Relaxed surfaces of CaB2Rh3 (P6/mmm)

Miller indices refer to the conventional cell with roughly a = 5.6 Å, c = 2.9 Å. A slab's termination, or an adsorbate's site, needn't be the most stable one. Unless it was free, the lattice is the bulk crystal's, which may come from another functional.

A (10-10) slab (8 B, 4 Ca and 12 Rh atoms), relaxed in RPBE:
24
Lattice="5.6325 0 0 0 5.8895 0 0 0 24.7757" pbc="T T F"
Rh 2.816 4.411 7.668
Ca 0 5.794 7.845
B 2.816 5.873 9.052
B 2.816 2.996 9.153
Rh 1.45 1.49 9.903
Rh 4.182 1.49 9.903
Rh 1.398 4.405 10.027
Rh 4.235 4.405 10.027
B 0 2.942 10.732
B 0 0.022 10.76
Ca 2.816 0.019 12.332
Rh 0 1.489 12.335
Ca 2.816 2.963 12.444
Rh 0 4.434 12.44
B 0 2.967 14.016
B 0 5.887 14.044
Rh 1.398 1.461 14.749
Rh 4.235 1.461 14.749
Rh 1.45 4.435 14.872
Rh 4.182 4.435 14.872
B 2.816 0.051 15.623
B 2.816 2.929 15.724
Ca 0 2.849 16.93
Rh 2.816 1.466 17.108

A (10-10) slab with CO added as an adsorbate (8 B, 1 C, 4 Ca, 1 O and 12 Rh atoms), relaxed in RPBE with the first 14 atoms held:
26
Lattice="5.6325 0 0 0 5.8895 0 0 0 24.7757" pbc="T T F"
Rh 2.816 4.411 6.418
Ca 0 5.794 6.595
B 2.816 5.873 7.802
B 2.816 2.996 7.903
Rh 1.45 1.49 8.653
Rh 4.182 1.49 8.653
Rh 1.398 4.405 8.777
Rh 4.235 4.405 8.777
B 0 0.022 9.51
B 0 2.942 9.482
Ca 2.816 0.019 11.082
Rh 0 1.489 11.085
Ca 2.816 2.963 11.194
Rh 0 4.434 11.19
B 5.632 0.003 12.787
B 5.632 2.96 12.772
Rh 1.398 1.45 13.525
Rh 4.232 1.45 13.526
Rh 1.437 4.428 13.627
Rh 4.194 4.427 13.627
B 2.815 0.032 14.259
B 2.815 2.976 14.48
Ca 5.63 2.793 15.805
Rh 2.814 1.563 15.926
C 2.798 2.486 17.563
O 2.782 3.07 18.583
